Relaxed surfaces of MoAgTlS4 (I-4)

Miller indices refer to the conventional cell with roughly a = 7.8 Å, c = 5.8 Å. A slab's termination, or an adsorbate's site, needn't be the most stable one. Unless it was free, the lattice is the bulk crystal's, which may come from another functional.

A (100) slab (4 Ag, 4 Mo, 16 S and 4 Tl atoms), relaxed in r2SCAN+rVV10 with the first 10 atoms held:
28
Lattice="5.7871 0 0 0 7.7539 0 0 0 29.3306" pbc="T T F"
Tl 1.447 0 12.727
Ag 0 3.877 12.727
Mo 2.894 3.877 12.727
S 4.09 2.317 13.738
S 1.697 4.888 14.287
S 4.591 6.743 15.044
S 1.197 1.56 15.593
Mo 0 0 16.604
Ag 2.894 0 16.604
Tl 4.34 3.877 16.604
S 4.538 6.546 7.33
S 1.093 1.509 7.594
Ag 2.842 0.06 8.696
Mo 5.74 7.749 8.725
Tl 5.298 3.876 8.99
S 1.209 6.304 9.863
S 4.546 1.119 10.214
S 1.687 2.824 11.195
S 4.082 5.431 11.702
S 1.188 6.2 17.629
S 4.58 1.053 18.135
S 1.652 2.758 19.117
S 4.102 5.327 19.468
Tl 2.405 0.001 20.34
Ag 5.735 3.817 20.634
Mo 2.847 3.882 20.606
S 3.987 2.368 21.737
S 1.645 5.085 22.001

A (310) slab (5 Ag, 5 Mo, 20 S and 5 Tl atoms), relaxed in r2SCAN+rVV10 with the first 12 atoms held:
35
Lattice="5.7871 0 0 2.8935 12.2601 0 0 0 27.9869" pbc="T T F"
S 6.984 5.557 12.007
S 1.697 1.986 12.194
Tl 4.34 11.034 12.767
S 4.591 7.822 13.341
S 4.09 4.251 13.528
Mo 2.894 2.452 13.993
Ag 5.787 2.452 13.993
S 4.09 0.653 14.459
S 7.484 9.342 14.646
Tl 1.447 6.13 15.219
S 1.697 2.918 15.793
S 4.09 11.607 15.98
S 7.345 11.635 7.224
Tl 7.79 8.76 8.272
S 1.022 1.843 8.405
Mo 5.688 0.028 8.94
Ag 2.784 0.141 8.964
S 4.06 10.541 9.505
S 4.542 6.786 9.757
Tl 5.076 3.56 10.626
S 4.515 0.542 10.738
S 6.935 9.168 11.071
Mo 5.752 7.335 11.535
Ag 2.867 7.376 11.576
Mo 2.894 9.794 16.468
Ag 5.785 9.801 16.463
S 4.085 8.006 16.908
S 4.573 4.241 17.105
Tl 5.193 1.3 17.681
S 7.486 10.332 18.225
S 7.027 6.554 18.264
Ag 2.87 4.767 18.893
Mo 5.77 4.839 18.892
S 1.129 3.022 19.481
S 4.573 5.46 20.593

A (130) slab (5 Ag, 5 Mo, 20 S and 5 Tl atoms), relaxed in r2SCAN+rVV10 with the first 12 atoms held:
35
Lattice="5.7871 0 0 2.8935 12.2601 0 0 0 27.2924" pbc="T T F"
S 4.591 10.968 12.194
Tl 4.34 1.226 12.42
S 4.09 6.356 12.354
S 6.984 8.356 12.486
S 1.697 3.744 12.646
Ag 2.894 9.808 13.646
Mo 5.787 9.808 13.646
S 4.591 3.612 14.646
S 6.984 11.26 14.806
S 1.197 1 14.938
Tl 1.447 6.13 14.872
S 4.591 8.648 15.098
S 4.551 1.033 7.094
S 4.038 10.648 7.566
Tl 2.18 3.411 7.876
Ag 5.735 12.179 8.591
Mo 8.628 12.183 8.587
S 1.742 5.991 9.669
S 1.156 1.392 9.762
S 4.154 3.414 10.077
S 7.419 11.103 10.092
Tl 3.635 8.733 10.287
Mo 2.913 4.885 11.209
Ag 5.814 4.948 11.212
Ag 2.926 2.42 16.122
Mo 5.811 2.471 16.115
S 7.47 8.525 16.986
S 1.246 3.929 17.206
Tl 3.553 10.906 17.254
S 4.085 5.935 17.374
S 4.65 1.315 17.588
Mo 2.905 7.411 18.513
Ag 5.794 7.394 18.502
S 4.12 8.953 19.542
S 1.718 6.348 19.992

A (110) slab (6 Ag, 6 Mo, 24 S and 6 Tl atoms), relaxed in r2SCAN+rVV10 with the first 20 atoms held:
42
Lattice="5.7871 0 0 0 10.9657 0 0 0 31.0286" pbc="T T F"
S 1.697 5.095 11.849
S 4.591 10.578 11.849
Tl 4.34 2.741 12.773
Tl 1.447 8.224 12.773
S 1.697 0.388 13.697
S 4.591 5.871 13.697
S 1.197 3.665 15.126
S 4.09 9.148 15.126
Ag 0 0 15.514
Mo 2.894 0 15.514
Mo 0 5.483 15.514
Ag 2.894 5.483 15.514
S 4.09 1.818 15.903
S 1.197 7.301 15.903
S 4.591 5.095 17.332
S 1.697 10.578 17.332
Tl 1.447 2.741 18.256
Tl 4.34 8.224 18.256
S 4.591 0.388 19.179
S 1.697 5.871 19.179
Tl 4.851 8.202 7.786
S 4.547 0.276 8.193
S 1.702 5.863 8.208
S 4.092 3.671 9.658
S 1.226 9.156 9.669
Mo 5.772 0.01 10.019
Ag 0 5.467 10.042
Mo 2.884 5.469 10.023
Ag 2.877 0.064 10.063
S 1.14 1.831 10.386
S 4.087 7.297 10.484
S 4.087 3.669 20.544
S 1.14 9.135 20.642
Ag 0 5.498 20.986
Mo 2.884 5.497 21.006
Ag 2.877 10.902 20.965
Mo 5.772 10.956 21.01
S 1.226 1.81 21.359
S 4.092 7.295 21.371
S 1.702 5.103 22.82
S 4.547 10.69 22.836
Tl 4.851 2.763 23.242
